Relaxed structures from a DFT study of Al on Zn's site at the intrinsic stacking fault on (111) in ZnTe (F-43m)

They can include metastable forms and reference structures, such as a clean host or a free molecule. Learned potentials proposed many of the starting structures, and made any amorphous part.

A guest at one site (AlTe96Zn95, charge +1), relaxed in r2SCAN:
192
Lattice="12.9704 -7.4884 0 0 14.9769 0 0 0 28.2747" pbc="T T T"
Zn 10.823 -3.7 0.009
Zn 4.355 -0.034 0.009
Zn 10.763 3.734 0.009
Zn 2.148 3.79 0.009
Zn 8.616 7.455 0.009
Zn 2.207 11.223 0.009
Te 6.484 -3.743 2.634
Te 10.8 -3.737 2.64
Te 0 0 2.63
Te 4.333 0.005 2.64
Te 8.647 0 2.631
Te 6.486 3.745 2.634
Te 10.808 3.734 2.64
Te 2.171 3.751 2.64
Te 0 7.488 2.634
Te 4.323 7.489 2.631
Te 8.637 7.493 2.64
Te 2.163 11.222 2.64
Zn 8.638 -4.986 3.534
Zn 2.205 -1.273 3.525
Zn 6.496 -1.252 3.53
Zn 10.807 -1.236 3.53
Zn 0 2.548 3.525
Zn 4.333 2.502 3.534
Zn 8.637 2.489 3.53
Zn 6.474 6.236 3.53
Zn 10.764 6.215 3.526
Zn 2.163 6.253 3.53
Zn 0 9.974 3.534
Zn 4.333 9.978 3.53
Te 8.644 -4.99 6.168
Te 2.156 -1.244 6.157
Te 6.485 -1.246 6.166
Te 10.808 -1.248 6.166
Te 0 2.49 6.157
Te 4.326 2.498 6.168
Te 8.648 2.496 6.166
Te 2.163 6.24 6.166
Te 6.485 6.242 6.166
Te 10.814 6.244 6.157
Te 0 9.982 6.168
Te 4.322 9.985 6.166
Zn 4.324 -2.496 7.048
Zn 0 4.993 7.048
Zn 8.647 4.993 7.048
Zn 10.804 -6.237 7.051
Zn 8.646 -2.494 7.055
Zn 6.487 1.249 7.056
Zn 10.808 1.247 7.055
Zn 2.166 1.251 7.052
Zn 4.325 4.995 7.055
Zn 2.163 8.735 7.056
Zn 6.483 8.737 7.055
Zn 0 12.476 7.052
Te 10.809 -6.24 9.69
Te 4.321 -2.494 9.688
Te 8.646 -2.495 9.694
Te 2.161 1.248 9.69
Te 6.486 1.249 9.694
Te 10.809 1.248 9.694
Te 0 4.99 9.688
Te 4.324 4.993 9.694
Te 8.649 4.994 9.688
Te 2.162 8.736 9.694
Te 6.485 8.737 9.694
Te 0 12.482 9.69
Zn 6.483 -3.742 10.579
Zn 10.808 -3.744 10.58
Zn 0 0.001 10.581
Zn 4.324 0.001 10.581
Zn 8.647 0.001 10.582
Zn 2.162 3.745 10.58
Zn 6.487 3.746 10.579
Zn 10.809 3.745 10.581
Zn 0 7.486 10.579
Zn 4.324 7.489 10.583
Zn 8.647 7.489 10.58
Zn 2.162 11.233 10.581
Te 6.484 -3.743 13.233
Te 10.809 -3.744 13.233
Te 0 0 13.233
Te 4.323 0 13.234
Te 8.647 0.001 13.235
Te 2.161 3.745 13.233
Te 6.486 3.745 13.233
Te 10.808 3.745 13.233
Te 0 7.488 13.233
Te 4.323 7.489 13.235
Te 8.647 7.489 13.233
Te 2.162 11.234 13.234
Zn 10.808 -6.24 14.122
Zn 4.323 -2.496 14.124
Zn 8.646 -2.496 14.122
Zn 2.161 1.249 14.123
Zn 6.485 1.249 14.122
Zn 10.809 1.248 14.122
Zn 0 4.993 14.124
Zn 4.324 4.992 14.122
Zn 8.647 4.993 14.124
Zn 2.161 8.737 14.122
Zn 6.485 8.738 14.122
Zn 0 12.481 14.123
Te 10.808 -6.24 16.779
Te 4.325 -2.496 16.781
Te 8.647 -2.496 16.778
Te 2.162 1.249 16.779
Te 6.485 1.249 16.778
Te 10.809 1.249 16.778
Te 0 4.994 16.781
Te 4.324 4.993 16.778
Te 8.646 4.992 16.781
Te 2.162 8.737 16.778
Te 6.485 8.737 16.778
Te 0 12.481 16.779
Zn 6.487 -3.745 17.66
Zn 10.808 -3.743 17.658
Zn 0 0.001 17.656
Zn 4.324 0.001 17.658
Zn 8.647 0.001 17.657
Zn 2.162 3.745 17.658
Zn 6.483 3.744 17.661
Zn 10.809 3.744 17.658
Zn 0 7.491 17.661
Zn 4.324 7.489 17.657
Zn 8.646 7.489 17.658
Zn 2.162 11.233 17.658
Te 6.489 -3.746 20.312
Te 10.808 -3.741 20.31
Te 0 0.001 20.309
Te 4.326 0 20.31
Te 8.647 0 20.308
Te 2.163 3.747 20.31
Te 6.481 3.742 20.313
Te 10.807 3.743 20.31
Te 0 7.494 20.313
Te 4.323 7.489 20.308
Te 8.644 7.489 20.31
Te 2.163 11.231 20.31
Zn 8.651 -4.994 21.187
Zn 2.164 -1.249 21.171
Zn 6.488 -1.25 21.183
Zn 10.809 -1.244 21.182
Zn 0 2.499 21.17
Zn 4.319 2.494 21.188
Zn 8.644 2.495 21.183
Zn 2.162 6.245 21.182
Zn 6.482 6.239 21.182
Zn 10.807 6.24 21.171
Zn 0 9.99 21.188
Zn 4.327 9.984 21.183
Te 8.651 -4.994 23.849
Te 2.172 -1.254 23.833
Te 6.491 -1.251 23.838
Te 10.808 -1.241 23.838
Te 0 2.509 23.832
Te 4.319 2.494 23.849
Te 8.641 2.493 23.838
Te 2.162 6.248 23.838
Te 6.479 6.238 23.838
Te 10.798 6.235 23.833
Te 0 9.991 23.849
Te 4.329 9.982 23.838
Zn 10.821 -6.247 24.673
Zn 4.338 -2.504 24.712
Zn 8.654 -2.494 24.719
Zn 2.149 1.241 24.674
Zn 6.483 1.241 24.719
Zn 10.803 1.254 24.719
Zn 0 5.009 24.711
Zn 4.316 4.995 24.719
Zn 8.633 4.985 24.711
Zn 2.167 8.743 24.719
Zn 6.487 8.73 24.719
Zn 0 12.496 24.674
Te 10.81 -6.241 27.375
Te 4.337 -2.504 27.366
Te 8.654 -2.5 27.372
Te 2.16 1.248 27.375
Te 6.478 1.245 27.372
Te 10.809 1.257 27.372
Te 0 5.009 27.366
Te 4.317 4.988 27.372
Te 8.633 4.985 27.366
Te 2.161 8.745 27.372
Te 6.493 8.733 27.372
Te 0 12.483 27.375
Zn 6.499 -3.751 28.269
Al 0 0.001 28.261
Zn 8.647 0 28.264
Zn 6.472 3.737 28.269
Zn 0 7.505 28.269
Zn 4.324 7.489 28.264
